Relaxed structures from a DFT study of an adlayer of SiCl on Si-terminated Mo3Si(110)

They can include metastable forms and reference structures, such as a clean host or a free molecule. Learned potentials proposed many of the starting structures, and made any amorphous part.

A slab (ClMo48Si25), relaxed in rev-vdW-DF2 with the first 32 atoms held:
74
Lattice="11.9807 0 0 -3.9936 11.2955 0 0 0 25" pbc="T T F"
Si 5.99 0 6
Si 9.984 1.412 6
Si 1.997 2.824 6
Si 5.99 4.236 6
Si -1.997 5.648 6
Si 1.997 7.06 6
Si 5.99 8.472 6
Si -1.997 9.884 6
Mo 0.499 0.706 6.865
Mo 3.494 0.706 6.865
Mo -0.499 3.53 6.865
Mo 8.486 3.53 6.865
Mo 4.493 6.354 6.865
Mo 7.488 6.354 6.865
Mo 0.499 9.178 6.865
Mo 3.494 9.178 6.865
Mo 7.987 0.706 7.729
Mo 5.99 2.118 7.729
Mo 3.994 3.53 7.729
Mo 1.997 4.942 7.729
Mo 0 6.354 7.729
Mo -1.997 7.766 7.729
Mo 7.987 9.178 7.729
Mo 5.99 10.589 7.729
Mo 1.498 2.118 8.594
Mo 10.483 2.118 8.594
Mo 6.489 4.942 8.594
Mo 9.485 4.942 8.594
Mo 2.496 7.766 8.594
Mo 5.491 7.766 8.594
Mo -1.498 10.589 8.594
Mo 1.498 10.589 8.594
Si 0.007 0.018 9.437
Si 3.98 1.403 9.44
Si -0.002 4.223 9.431
Si 4.008 5.661 9.437
Si 7.975 7.054 9.431
Si 0.004 8.478 9.43
Si 3.989 9.868 9.44
Si 8.003 2.846 9.455
Mo 9.413 0.637 10.333
Mo 6.528 0.76 10.272
Mo 5.45 3.439 10.333
Mo 2.56 3.617 10.316
Mo 1.453 6.266 10.317
Mo -1.441 6.434 10.346
Mo -2.564 9.106 10.317
Mo 6.55 9.267 10.316
Mo 10.018 3.544 11.148
Mo 7.989 4.979 11.146
Mo 2.004 0.706 11.166
Mo 0.016 2.117 11.162
Mo 5.984 6.369 11.162
Mo 3.991 7.772 11.166
Mo 1.988 9.165 11.158
Mo -0.008 10.577 11.158
Mo 4.444 2.035 12.089
Mo 7.538 2.188 12.081
Mo 0.483 4.886 12.099
Mo 3.541 5.008 12.114
Mo 8.44 7.732 12.099
Mo -0.428 7.867 12.091
Mo 4.431 10.516 12.089
Mo 7.535 10.656 12.114
Si 6.029 0.054 12.667
Si 9.942 1.34 12.712
Si 2.054 2.89 12.692
Si 5.937 4.172 12.712
Si -1.92 5.756 12.734
Si 1.958 6.995 12.698
Si 6.034 8.548 12.692
Si -2.044 9.826 12.698
Si 8.674 3.808 13.469
Cl 8.902 4.14 15.523

A slab (ClMo48Si25), relaxed in rev-vdW-DF2 with the first 32 atoms held:
74
Lattice="11.9807 0 0 -3.9936 11.2955 0 0 0 25" pbc="T T F"
Si 5.99 0 6
Si 9.984 1.412 6
Si 1.997 2.824 6
Si 5.99 4.236 6
Si -1.997 5.648 6
Si 1.997 7.06 6
Si 5.99 8.472 6
Si -1.997 9.884 6
Mo 0.499 0.706 6.865
Mo 3.494 0.706 6.865
Mo -0.499 3.53 6.865
Mo 8.486 3.53 6.865
Mo 4.493 6.354 6.865
Mo 7.488 6.354 6.865
Mo 0.499 9.178 6.865
Mo 3.494 9.178 6.865
Mo 7.987 0.706 7.729
Mo 5.99 2.118 7.729
Mo 3.994 3.53 7.729
Mo 1.997 4.942 7.729
Mo 0 6.354 7.729
Mo -1.997 7.766 7.729
Mo 7.987 9.178 7.729
Mo 5.99 10.589 7.729
Mo 1.498 2.118 8.594
Mo 10.483 2.118 8.594
Mo 6.489 4.942 8.594
Mo 9.485 4.942 8.594
Mo 2.496 7.766 8.594
Mo 5.491 7.766 8.594
Mo -1.498 10.589 8.594
Mo 1.498 10.589 8.594
Si 0.004 0.013 9.439
Si 3.99 1.399 9.439
Si 7.997 2.828 9.425
Si -0.008 4.222 9.433
Si 4.006 5.658 9.437
Si 7.975 7.05 9.437
Si 0.008 8.485 9.433
Si 3.984 9.879 9.425
Mo 9.425 0.627 10.335
Mo 6.549 0.785 10.335
Mo 5.444 3.44 10.323
Mo 2.561 3.613 10.317
Mo 1.436 6.264 10.317
Mo -1.436 6.444 10.317
Mo -2.56 9.094 10.317
Mo 6.537 9.268 10.323
Mo 9.985 3.534 11.144
Mo 1.996 9.173 11.143
Mo 1.997 0.706 11.161
Mo 0.011 2.129 11.151
Mo 7.991 4.955 11.161
Mo 5.99 6.354 11.159
Mo 3.99 7.752 11.161
Mo -0.011 10.578 11.152
Mo 4.434 2.05 12.104
Mo 7.59 2.273 12.132
Mo 0.454 4.882 12.11
Mo 3.547 5.001 12.11
Mo 8.433 7.707 12.109
Mo -0.455 7.826 12.11
Mo 4.389 10.434 12.131
Mo 7.547 10.658 12.104
Si 5.986 0.051 12.705
Si 9.988 1.36 12.704
Si 2.044 2.892 12.689
Si 5.945 4.181 12.709
Si -1.95 5.713 12.684
Si 1.949 6.994 12.685
Si 6.035 8.528 12.709
Si -2.044 9.816 12.689
Si 7.987 0.706 14.031
Cl 7.987 0.706 16.099

A slab (Cl4Mo48Si28), relaxed in rev-vdW-DF2 with the first 32 atoms held:
80
Lattice="11.9807 0 0 -3.9936 11.2955 0 0 0 25" pbc="T T F"
Si 5.99 0 6
Si 9.984 1.412 6
Si 1.997 2.824 6
Si 5.99 4.236 6
Si -1.997 5.648 6
Si 1.997 7.06 6
Si 5.99 8.472 6
Si -1.997 9.884 6
Mo 0.499 0.706 6.865
Mo 3.494 0.706 6.865
Mo -0.499 3.53 6.865
Mo 8.486 3.53 6.865
Mo 4.493 6.354 6.865
Mo 7.488 6.354 6.865
Mo 0.499 9.178 6.865
Mo 3.494 9.178 6.865
Mo 7.987 0.706 7.729
Mo 5.99 2.118 7.729
Mo 3.994 3.53 7.729
Mo 1.997 4.942 7.729
Mo 0 6.354 7.729
Mo -1.997 7.766 7.729
Mo 7.987 9.178 7.729
Mo 5.99 10.589 7.729
Mo 1.498 2.118 8.594
Mo 10.483 2.118 8.594
Mo 6.489 4.942 8.594
Mo 9.485 4.942 8.594
Mo 2.496 7.766 8.594
Mo 5.491 7.766 8.594
Mo -1.498 10.589 8.594
Mo 1.498 10.589 8.594
Si 3.988 1.421 9.42
Si 7.991 2.833 9.43
Si 0.003 4.235 9.44
Si 3.984 5.646 9.424
Si 7.997 7.062 9.424
Si -0.003 8.472 9.44
Si 3.991 9.874 9.431
Si -3.987 11.286 9.42
Mo 9.44 0.604 10.319
Mo 6.535 0.808 10.319
Mo 5.418 3.459 10.331
Mo 2.55 3.617 10.345
Mo 1.435 6.284 10.335
Mo -1.434 6.423 10.335
Mo -2.549 9.09 10.346
Mo 6.564 9.248 10.331
Mo 1.997 0.706 11.11
Mo -0.022 2.095 11.136
Mo 7.991 4.937 11.145
Mo 5.991 6.353 11.133
Mo 3.991 7.769 11.145
Mo 0.023 10.612 11.136
Mo 9.969 3.505 11.154
Mo 2.013 9.202 11.154
Mo 7.553 2.187 12.112
Mo 4.428 10.52 12.112
Mo 4.363 2.005 12.154
Mo 0.424 4.774 12.158
Mo 3.62 5.138 12.169
Mo 8.361 7.568 12.169
Mo -0.422 7.932 12.158
Mo 7.618 10.701 12.153
Si 6.037 0.088 12.709
Si 9.938 1.323 12.709
Si 1.958 2.776 12.724
Si 5.986 4.178 12.694
Si -1.923 5.664 12.713
Si 1.924 7.043 12.713
Si 5.996 8.529 12.694
Si -1.957 9.931 12.724
Si 3.995 3.456 14.129
Si 1.904 4.909 14.139
Si -1.903 7.796 14.139
Si 7.987 9.251 14.128
Cl 4.656 3.458 16.094
Cl 1.719 5.506 16.114
Cl -1.722 7.194 16.113
Cl 7.328 9.251 16.094

A slab (Cl4Mo48Si28), relaxed in rev-vdW-DF2 with the first 32 atoms held:
80
Lattice="11.9807 0 0 -3.9936 11.2955 0 0 0 25" pbc="T T F"
Si 5.99 0 6
Si 9.984 1.412 6
Si 1.997 2.824 6
Si 5.99 4.236 6
Si -1.997 5.648 6
Si 1.997 7.06 6
Si 5.99 8.472 6
Si -1.997 9.884 6
Mo 0.499 0.706 6.865
Mo 3.494 0.706 6.865
Mo -0.499 3.53 6.865
Mo 8.486 3.53 6.865
Mo 4.493 6.354 6.865
Mo 7.488 6.354 6.865
Mo 0.499 9.178 6.865
Mo 3.494 9.178 6.865
Mo 7.987 0.706 7.729
Mo 5.99 2.118 7.729
Mo 3.994 3.53 7.729
Mo 1.997 4.942 7.729
Mo 0 6.354 7.729
Mo -1.997 7.766 7.729
Mo 7.987 9.178 7.729
Mo 5.99 10.589 7.729
Mo 1.498 2.118 8.594
Mo 10.483 2.118 8.594
Mo 6.489 4.942 8.594
Mo 9.485 4.942 8.594
Mo 2.496 7.766 8.594
Mo 5.491 7.766 8.594
Mo -1.498 10.589 8.594
Mo 1.498 10.589 8.594
Si 3.99 1.418 9.435
Si 7.986 2.829 9.425
Si 0.007 4.234 9.435
Si 3.991 5.644 9.434
Si 7.991 7.055 9.421
Si 0.005 8.472 9.425
Si 3.987 9.886 9.421
Si 7.986 11.294 9.428
Mo 9.419 0.626 10.331
Mo 6.524 0.802 10.337
Mo 5.432 3.459 10.336
Mo 2.554 3.612 10.343
Mo 1.451 6.274 10.336
Mo -1.419 6.418 10.337
Mo -2.55 9.089 10.331
Mo 6.545 9.257 10.329
Mo 1.986 0.689 11.123
Mo -0.012 2.102 11.122
Mo 9.973 3.517 11.135
Mo 8.005 4.974 11.137
Mo 2.022 9.205 11.137
Mo -0.009 10.575 11.135
Mo 5.995 6.365 11.152
Mo 4.003 7.773 11.153
Mo 7.59 2.284 12.127
Mo 8.383 7.624 12.133
Mo -0.376 7.917 12.127
Mo 4.394 10.445 12.134
Mo 7.546 10.672 12.102
Mo 4.35 1.998 12.152
Mo 0.434 4.767 12.152
Mo 3.622 5.122 12.173
Si 5.98 0.082 12.727
Si 9.975 1.348 12.715
Si 1.961 2.774 12.722
Si 5.991 4.184 12.717
Si -1.916 5.666 12.728
Si 1.947 7.043 12.718
Si 6.033 8.532 12.737
Si -2.054 9.854 12.715
Si 7.985 0.732 14.045
Si -1.972 7.774 14.045
Si 3.993 3.428 14.139
Si 1.902 4.906 14.139
Cl 7.982 0.732 16.105
Cl 4.635 3.431 16.11
Cl 1.687 5.507 16.111
Cl -1.976 7.779 16.105

A slab (Cl4Mo48Si28), relaxed in rev-vdW-DF2 with the first 32 atoms held:
80
Lattice="11.9807 0 0 -3.9936 11.2955 0 0 0 25" pbc="T T F"
Si 5.99 0 6
Si 9.984 1.412 6
Si 1.997 2.824 6
Si 5.99 4.236 6
Si -1.997 5.648 6
Si 1.997 7.06 6
Si 5.99 8.472 6
Si -1.997 9.884 6
Mo 0.499 0.706 6.865
Mo 3.494 0.706 6.865
Mo -0.499 3.53 6.865
Mo 8.486 3.53 6.865
Mo 4.493 6.354 6.865
Mo 7.488 6.354 6.865
Mo 0.499 9.178 6.865
Mo 3.494 9.178 6.865
Mo 7.987 0.706 7.729
Mo 5.99 2.118 7.729
Mo 3.994 3.53 7.729
Mo 1.997 4.942 7.729
Mo 0 6.354 7.729
Mo -1.997 7.766 7.729
Mo 7.987 9.178 7.729
Mo 5.99 10.589 7.729
Mo 1.498 2.118 8.594
Mo 10.483 2.118 8.594
Mo 6.489 4.942 8.594
Mo 9.485 4.942 8.594
Mo 2.496 7.766 8.594
Mo 5.491 7.766 8.594
Mo -1.498 10.589 8.594
Mo 1.498 10.589 8.594
Si 3.991 1.418 9.435
Si 7.989 2.825 9.43
Si 0.004 4.229 9.431
Si 3.995 5.642 9.429
Si 7.984 7.059 9.421
Si 0.008 8.477 9.439
Si 3.991 9.89 9.424
Si 7.981 11.289 9.414
Mo 9.429 0.627 10.337
Mo 6.525 0.798 10.335
Mo 5.435 3.459 10.336
Mo 2.557 3.613 10.347
Mo 1.453 6.262 10.328
Mo -1.427 6.425 10.326
Mo -2.553 9.091 10.33
Mo 6.535 9.26 10.341
Mo 1.979 0.68 11.113
Mo -0.009 2.115 11.122
Mo 9.978 3.53 11.15
Mo 6.008 6.371 11.137
Mo 3.992 7.764 11.14
Mo 2.011 9.197 11.136
Mo -0.002 10.586 11.144
Mo 8.004 4.959 11.154
Mo 4.35 1.997 12.149
Mo 7.592 2.271 12.136
Mo 8.397 7.616 12.135
Mo -0.427 7.843 12.104
Mo 4.372 10.444 12.135
Mo 7.599 10.746 12.123
Mo 0.425 4.779 12.151
Mo 3.631 5.127 12.172
Si 5.979 0.086 12.726
Si 9.981 1.349 12.734
Si 1.958 2.769 12.725
Si 5.99 4.182 12.718
Si -1.93 5.706 12.731
Si 1.943 7.036 12.696
Si 5.992 8.531 12.738
Si -1.998 9.813 12.71
Si 7.994 9.203 14.045
Si 7.988 0.707 14.055
Si 3.995 3.428 14.132
Si 1.911 4.918 14.127
Cl 7.995 0.703 16.116
Cl 4.611 3.407 16.109
Cl 1.713 5.522 16.098
Cl 8.007 9.203 16.106

A slab (Cl4Mo48Si28), relaxed in rev-vdW-DF2 with the first 32 atoms held:
80
Lattice="11.9807 0 0 -3.9936 11.2955 0 0 0 25" pbc="T T F"
Si 5.99 0 6
Si 9.984 1.412 6
Si 1.997 2.824 6
Si 5.99 4.236 6
Si -1.997 5.648 6
Si 1.997 7.06 6
Si 5.99 8.472 6
Si -1.997 9.884 6
Mo 0.499 0.706 6.865
Mo 3.494 0.706 6.865
Mo -0.499 3.53 6.865
Mo 8.486 3.53 6.865
Mo 4.493 6.354 6.865
Mo 7.488 6.354 6.865
Mo 0.499 9.178 6.865
Mo 3.494 9.178 6.865
Mo 7.987 0.706 7.729
Mo 5.99 2.118 7.729
Mo 3.994 3.53 7.729
Mo 1.997 4.942 7.729
Mo 0 6.354 7.729
Mo -1.997 7.766 7.729
Mo 7.987 9.178 7.729
Mo 5.99 10.589 7.729
Mo 1.498 2.118 8.594
Mo 10.483 2.118 8.594
Mo 6.489 4.942 8.594
Mo 9.485 4.942 8.594
Mo 2.496 7.766 8.594
Mo 5.491 7.766 8.594
Mo -1.498 10.589 8.594
Mo 1.498 10.589 8.594
Si 11.978 0.002 9.427
Si 3.997 1.41 9.427
Si 7.984 2.825 9.427
Si 0.003 4.234 9.427
Si 3.991 5.649 9.427
Si 7.99 7.058 9.427
Si -0.003 8.473 9.427
Si 3.997 9.882 9.427
Mo 9.424 0.633 10.338
Mo 6.552 0.779 10.338
Mo 5.43 3.457 10.338
Mo 2.558 3.603 10.337
Mo 1.436 6.281 10.338
Mo -1.436 6.426 10.337
Mo -2.557 9.104 10.338
Mo 6.551 9.25 10.337
Mo 1.997 0.706 11.141
Mo 0 2.118 11.131
Mo 9.984 3.53 11.141
Mo 7.987 4.942 11.131
Mo 5.991 6.353 11.141
Mo 3.994 7.766 11.131
Mo 1.997 9.177 11.141
Mo 0 10.589 11.131
Mo 4.394 1.959 12.133
Mo 7.588 2.276 12.132
Mo 0.401 4.783 12.133
Mo 3.594 5.1 12.132
Mo 8.388 7.607 12.133
Mo -0.399 7.924 12.132
Mo 4.394 10.431 12.133
Mo 7.587 10.748 12.132
Si 6.054 0.018 12.732
Si 9.922 1.393 12.732
Si 2.06 2.842 12.731
Si 5.928 4.216 12.732
Si -1.933 5.666 12.731
Si 1.935 7.041 12.732
Si 6.054 8.49 12.731
Si -2.059 9.865 12.732
Si 5.992 2.116 14.054
Si 1.999 4.942 14.055
Si -1.994 7.766 14.054
Si 5.992 10.59 14.055
Cl 6.001 2.116 16.115
Cl 2.006 4.94 16.116
Cl -1.989 7.764 16.115
Cl 5.999 10.588 16.116

A slab (Cl6Mo48Si30), relaxed in rev-vdW-DF2 with the first 32 atoms held:
84
Lattice="11.9807 0 0 -3.9936 11.2955 0 0 0 25" pbc="T T F"
Si 5.99 0 6
Si 9.984 1.412 6
Si 1.997 2.824 6
Si 5.99 4.236 6
Si -1.997 5.648 6
Si 1.997 7.06 6
Si 5.99 8.472 6
Si -1.997 9.884 6
Mo 0.499 0.706 6.865
Mo 3.494 0.706 6.865
Mo -0.499 3.53 6.865
Mo 8.486 3.53 6.865
Mo 4.493 6.354 6.865
Mo 7.488 6.354 6.865
Mo 0.499 9.178 6.865
Mo 3.494 9.178 6.865
Mo 7.987 0.706 7.729
Mo 5.99 2.118 7.729
Mo 3.994 3.53 7.729
Mo 1.997 4.942 7.729
Mo 0 6.354 7.729
Mo -1.997 7.766 7.729
Mo 7.987 9.178 7.729
Mo 5.99 10.589 7.729
Mo 1.498 2.118 8.594
Mo 10.483 2.118 8.594
Mo 6.489 4.942 8.594
Mo 9.485 4.942 8.594
Mo 2.496 7.766 8.594
Mo 5.491 7.766 8.594
Mo -1.498 10.589 8.594
Mo 1.498 10.589 8.594
Si 3.997 1.417 9.428
Si 7.979 2.809 9.427
Si 0.006 4.239 9.442
Si 3.98 5.644 9.426
Si 7.989 7.064 9.425
Si 4.001 9.889 9.413
Si 7.987 11.283 9.428
Si 0.009 8.478 9.469
Mo 9.453 0.617 10.334
Mo 5.428 3.464 10.332
Mo 2.548 3.618 10.329
Mo -1.442 6.402 10.302
Mo -2.534 9.076 10.325
Mo 6.545 9.254 10.322
Mo 6.522 0.785 10.37
Mo 1.407 6.308 10.356
Mo 1.996 0.712 11.107
Mo -0.013 2.104 11.125
Mo 9.971 3.515 11.14
Mo 7.985 4.938 11.14
Mo 5.997 6.346 11.137
Mo 4.021 7.757 11.133
Mo 2.059 9.208 11.13
Mo -0.002 10.6 11.144
Mo 7.612 2.29 12.138
Mo 8.369 7.591 12.116
Mo 4.426 10.46 12.124
Mo 4.345 2.032 12.157
Mo 0.423 4.787 12.176
Mo 3.615 5.117 12.156
Mo 7.617 10.669 12.168
Mo -0.503 7.944 12.283
Si 10.009 1.342 12.722
Si 1.953 2.783 12.713
Si 5.977 4.178 12.723
Si -1.946 5.681 12.701
Si 1.951 7.006 12.699
Si 6.017 8.529 12.71
Si -2.011 9.945 12.693
Si 6.009 0.139 12.776
Si 1.111 9.236 13.545
Si 8.066 0.696 14.065
Si 3.959 3.433 14.166
Si 1.911 4.855 14.178
Si -2.035 7.839 14.243
Si 8.015 9.266 14.224
Cl 1.617 9.374 15.55
Cl 8.144 0.788 16.116
Cl 4.713 3.434 16.1
Cl 1.73 5.556 16.119
Cl -1.841 6.936 16.106
Cl 7.036 9.177 16.068

A slab (Cl6Mo48Si30), relaxed in rev-vdW-DF2 with the first 32 atoms held:
84
Lattice="11.9807 0 0 -3.9936 11.2955 0 0 0 25" pbc="T T F"
Si 5.99 0 6
Si 9.984 1.412 6
Si 1.997 2.824 6
Si 5.99 4.236 6
Si -1.997 5.648 6
Si 1.997 7.06 6
Si 5.99 8.472 6
Si -1.997 9.884 6
Mo 0.499 0.706 6.865
Mo 3.494 0.706 6.865
Mo -0.499 3.53 6.865
Mo 8.486 3.53 6.865
Mo 4.493 6.354 6.865
Mo 7.488 6.354 6.865
Mo 0.499 9.178 6.865
Mo 3.494 9.178 6.865
Mo 7.987 0.706 7.729
Mo 5.99 2.118 7.729
Mo 3.994 3.53 7.729
Mo 1.997 4.942 7.729
Mo 0 6.354 7.729
Mo -1.997 7.766 7.729
Mo 7.987 9.178 7.729
Mo 5.99 10.589 7.729
Mo 1.498 2.118 8.594
Mo 10.483 2.118 8.594
Mo 6.489 4.942 8.594
Mo 9.485 4.942 8.594
Mo 2.496 7.766 8.594
Mo 5.491 7.766 8.594
Mo -1.498 10.589 8.594
Mo 1.498 10.589 8.594
Si 3.994 1.4 9.44
Si 7.968 2.814 9.418
Si 0.019 4.245 9.418
Si 3.993 5.66 9.44
Si 7.975 7.061 9.438
Si -0.002 8.461 9.424
Si 3.996 9.894 9.424
Si -3.981 11.294 9.438
Mo 9.425 0.658 10.3
Mo 5.433 3.467 10.323
Mo 2.555 3.593 10.323
Mo -1.438 6.402 10.3
Mo -2.519 9.059 10.327
Mo 6.513 9.296 10.327
Mo 6.555 0.777 10.39
Mo 1.432 6.283 10.39
Mo 1.997 9.178 11.029
Mo 0.012 2.111 11.134
Mo 9.984 3.53 11.112
Mo 7.975 4.949 11.134
Mo 4.01 7.801 11.138
Mo -0.016 10.554 11.137
Mo 1.993 0.68 11.168
Mo 5.995 6.38 11.168
Mo 4.452 1.984 12.139
Mo 7.655 2.367 12.147
Mo 0.332 4.692 12.146
Mo 3.535 5.075 12.139
Mo 8.423 7.691 12.107
Mo 7.551 10.665 12.108
Mo -0.345 7.852 12.241
Mo 4.339 10.504 12.241
Si 9.987 1.365 12.678
Si 2.079 2.833 12.709
Si 5.908 4.227 12.709
Si -2 5.695 12.678
Si 6.049 8.572 12.71
Si -2.056 9.783 12.71
Si 2.059 7.088 12.764
Si 1.935 11.267 12.763
Si 3.214 8.96 13.863
Si 0.783 9.393 13.864
Si 5.919 2.11 14.148
Si 2.068 4.95 14.147
Si 8.038 0.754 14.158
Si -0.051 6.306 14.158
Cl 4.075 8.154 15.619
Cl -0.077 10.198 15.62
Cl 8.717 0.789 16.111
Cl 5.723 2.775 16.097
Cl 2.265 4.287 16.097
Cl -0.731 6.269 16.111

A slab (Cl6Mo48Si30), relaxed in rev-vdW-DF2 with the first 32 atoms held:
84
Lattice="11.9807 0 0 -3.9936 11.2955 0 0 0 25" pbc="T T F"
Si 5.99 0 6
Si 9.984 1.412 6
Si 1.997 2.824 6
Si 5.99 4.236 6
Si -1.997 5.648 6
Si 1.997 7.06 6
Si 5.99 8.472 6
Si -1.997 9.884 6
Mo 0.499 0.706 6.865
Mo 3.494 0.706 6.865
Mo -0.499 3.53 6.865
Mo 8.486 3.53 6.865
Mo 4.493 6.354 6.865
Mo 7.488 6.354 6.865
Mo 0.499 9.178 6.865
Mo 3.494 9.178 6.865
Mo 7.987 0.706 7.729
Mo 5.99 2.118 7.729
Mo 3.994 3.53 7.729
Mo 1.997 4.942 7.729
Mo 0 6.354 7.729
Mo -1.997 7.766 7.729
Mo 7.987 9.178 7.729
Mo 5.99 10.589 7.729
Mo 1.498 2.118 8.594
Mo 10.483 2.118 8.594
Mo 6.489 4.942 8.594
Mo 9.485 4.942 8.594
Mo 2.496 7.766 8.594
Mo 5.491 7.766 8.594
Mo -1.498 10.589 8.594
Mo 1.498 10.589 8.594
Si 4.001 1.408 9.444
Si 0.014 4.229 9.422
Si 4 5.63 9.425
Si 7.986 7.074 9.406
Si -0.009 8.46 9.441
Si 3.988 9.893 9.432
Si 7.967 11.293 9.423
Si 7.984 2.82 9.453
Mo 9.386 0.664 10.349
Mo 6.528 0.785 10.343
Mo 5.459 3.415 10.348
Mo 2.58 3.582 10.331
Mo 1.459 6.246 10.309
Mo -2.577 9.121 10.318
Mo 6.533 9.273 10.344
Mo -1.45 6.411 10.372
Mo 1.997 0.688 11.132
Mo 0.007 2.12 11.124
Mo 10.015 3.557 11.106
Mo 7.999 4.969 11.093
Mo 6.001 6.377 11.102
Mo 3.983 7.763 11.115
Mo 1.984 9.15 11.14
Mo -0.01 10.588 11.136
Mo 3.616 5.083 12.11
Mo 8.358 7.662 12.126
Mo -0.425 7.863 12.092
Mo 0.482 4.806 12.184
Mo 4.413 10.439 12.156
Mo 7.611 10.773 12.175
Mo 4.402 2.043 12.343
Mo 7.584 2.36 12.358
Si 9.948 1.366 12.694
Si 1.965 2.777 12.694
Si 5.98 4.298 12.656
Si 1.951 6.999 12.678
Si 5.948 8.42 12.735
Si -2.005 9.822 12.699
Si 1.995 11.241 12.685
Si -1.962 5.746 12.831
Si 9.157 3.708 13.7
Si 7.992 9.067 14.127
Si 5.897 10.5 14.145
Si 6.14 1.75 14.225
Si 3.854 3.671 14.271
Si 1.86 4.919 14.267
Cl 10.131 3.35 15.535
Cl 5.01 4.267 15.943
Cl 1.639 6.023 16.036
Cl 8.662 9.061 16.085
Cl 5.666 11.019 16.128
Cl 6.129 1.092 16.173

A slab (Cl8Mo48Si32), relaxed in rev-vdW-DF2 with the first 32 atoms held:
88
Lattice="11.9807 0 0 -3.9936 11.2955 0 0 0 25" pbc="T T F"
Si 5.99 0 6
Si 9.984 1.412 6
Si 1.997 2.824 6
Si 5.99 4.236 6
Si -1.997 5.648 6
Si 1.997 7.06 6
Si 5.99 8.472 6
Si -1.997 9.884 6
Mo 0.499 0.706 6.865
Mo 3.494 0.706 6.865
Mo -0.499 3.53 6.865
Mo 8.486 3.53 6.865
Mo 4.493 6.354 6.865
Mo 7.488 6.354 6.865
Mo 0.499 9.178 6.865
Mo 3.494 9.178 6.865
Mo 7.987 0.706 7.729
Mo 5.99 2.118 7.729
Mo 3.994 3.53 7.729
Mo 1.997 4.942 7.729
Mo 0 6.354 7.729
Mo -1.997 7.766 7.729
Mo 7.987 9.178 7.729
Mo 5.99 10.589 7.729
Mo 1.498 2.118 8.594
Mo 10.483 2.118 8.594
Mo 6.489 4.942 8.594
Mo 9.485 4.942 8.594
Mo 2.496 7.766 8.594
Mo 5.491 7.766 8.594
Mo -1.498 10.589 8.594
Mo 1.498 10.589 8.594
Si 11.969 0.007 9.417
Si 7.976 2.813 9.447
Si 0.002 4.221 9.435
Si 4.008 5.653 9.423
Si 7.994 7.093 9.431
Si 0.005 8.461 9.433
Si 3.989 9.875 9.438
Si 4.014 1.433 9.46
Mo 9.39 0.648 10.333
Mo 6.502 0.77 10.342
Mo 2.585 3.577 10.321
Mo 1.452 6.269 10.306
Mo -1.471 6.421 10.303
Mo -2.525 9.144 10.331
Mo 6.555 9.25 10.328
Mo 5.476 3.472 10.384
Mo 1.988 0.726 11.115
Mo -0.02 2.105 11.132
Mo 9.984 3.53 11.131
Mo 8.006 4.978 11.052
Mo 6.01 6.386 11.116
Mo -0.018 10.577 11.078
Mo 3.993 7.768 11.158
Mo 1.984 9.153 11.159
Mo 0.471 4.852 12.068
Mo 3.621 5.041 12.105
Mo 4.398 10.474 12.138
Mo 7.568 10.745 12.111
Mo 7.558 2.34 12.24
Mo 8.393 7.622 12.213
Mo -0.384 7.861 12.178
Mo 4.306 1.849 12.328
Si 6.057 0.025 12.743
Si 9.921 1.379 12.695
Si 1.98 2.881 12.695
Si -1.895 5.668 12.706
Si 1.99 6.93 12.708
Si 6.03 8.52 12.708
Si 6.02 4.356 12.791
Si -2.088 9.879 12.757
Si 8.748 3.911 13.84
Si 0.849 9.361 13.795
Si 3.484 0.047 13.927
Si 7.493 6.013 13.909
Si 4.01 3.724 14.136
Si -1.958 7.803 14.092
Si 6.008 10.594 14.061
Si 6.06 2.226 14.178
Cl 2.012 8.74 15.45
Cl 9.865 3.314 15.536
Cl 6.501 6.543 15.693
Cl 2.602 0.502 15.782
Cl 3.445 3.931 16.1
Cl -1.903 7.773 16.139
Cl 5.999 10.595 16.113
Cl 6.286 1.689 16.152

A slab (Cl8Mo48Si32), relaxed in rev-vdW-DF2 with the first 32 atoms held:
88
Lattice="11.9807 0 0 -3.9936 11.2955 0 0 0 25" pbc="T T F"
Si 5.99 0 6
Si 9.984 1.412 6
Si 1.997 2.824 6
Si 5.99 4.236 6
Si -1.997 5.648 6
Si 1.997 7.06 6
Si 5.99 8.472 6
Si -1.997 9.884 6
Mo 0.499 0.706 6.865
Mo 3.494 0.706 6.865
Mo -0.499 3.53 6.865
Mo 8.486 3.53 6.865
Mo 4.493 6.354 6.865
Mo 7.488 6.354 6.865
Mo 0.499 9.178 6.865
Mo 3.494 9.178 6.865
Mo 7.987 0.706 7.729
Mo 5.99 2.118 7.729
Mo 3.994 3.53 7.729
Mo 1.997 4.942 7.729
Mo 0 6.354 7.729
Mo -1.997 7.766 7.729
Mo 7.987 9.178 7.729
Mo 5.99 10.589 7.729
Mo 1.498 2.118 8.594
Mo 10.483 2.118 8.594
Mo 6.489 4.942 8.594
Mo 9.485 4.942 8.594
Mo 2.496 7.766 8.594
Mo 5.491 7.766 8.594
Mo -1.498 10.589 8.594
Mo 1.498 10.589 8.594
Si 4.001 1.411 9.43
Si 7.965 2.791 9.415
Si 0.011 4.25 9.419
Si 4.002 5.66 9.45
Si -0.013 8.453 9.425
Si 4.006 9.89 9.429
Si -3.988 11.292 9.429
Si 7.968 7.058 9.461
Mo 9.446 0.656 10.305
Mo 2.547 3.602 10.321
Mo -1.492 6.425 10.321
Mo -2.498 9.093 10.309
Mo 6.537 9.276 10.336
Mo 6.555 0.757 10.399
Mo 5.437 3.472 10.351
Mo 1.425 6.284 10.36
Mo 1.981 9.173 11.023
Mo 2.001 0.699 11.147
Mo 0.019 2.109 11.136
Mo 9.993 3.497 11.097
Mo 7.98 4.882 11.106
Mo 3.993 7.782 11.136
Mo -0.012 10.558 11.109
Mo 5.99 6.375 11.205
Mo 4.424 1.942 12.129
Mo 0.338 4.715 12.105
Mo 7.642 2.318 12.155
Mo 3.477 5.058 12.176
Mo 8.373 7.671 12.211
Mo 4.322 10.505 12.221
Mo 7.596 10.75 12.151
Mo -0.343 7.841 12.284
Si 9.986 1.371 12.71
Si 2.066 2.842 12.708
Si 5.849 4.163 12.746
Si -1.965 5.67 12.678
Si 2.044 7.076 12.729
Si 5.987 8.617 12.691
Si -1.995 9.819 12.704
Si 1.909 11.219 12.79
Si 7.564 5.804 13.506
Si 3.296 8.899 13.837
Si 0.869 9.292 13.934
Si 8.003 9.261 14.097
Si 8.022 0.704 14.156
Si 5.886 2.013 14.15
Si 2.01 4.98 14.218
Si -0.014 6.298 14.232
Cl 7.548 5.332 15.515
Cl 4.214 7.992 15.521
Cl 0.078 9.996 15.756
Cl 8.675 0.698 16.116
Cl 5.531 2.457 16.131
Cl 2.203 4.057 16.076
Cl -0.901 6.183 16.108
Cl 7.96 9.19 16.145
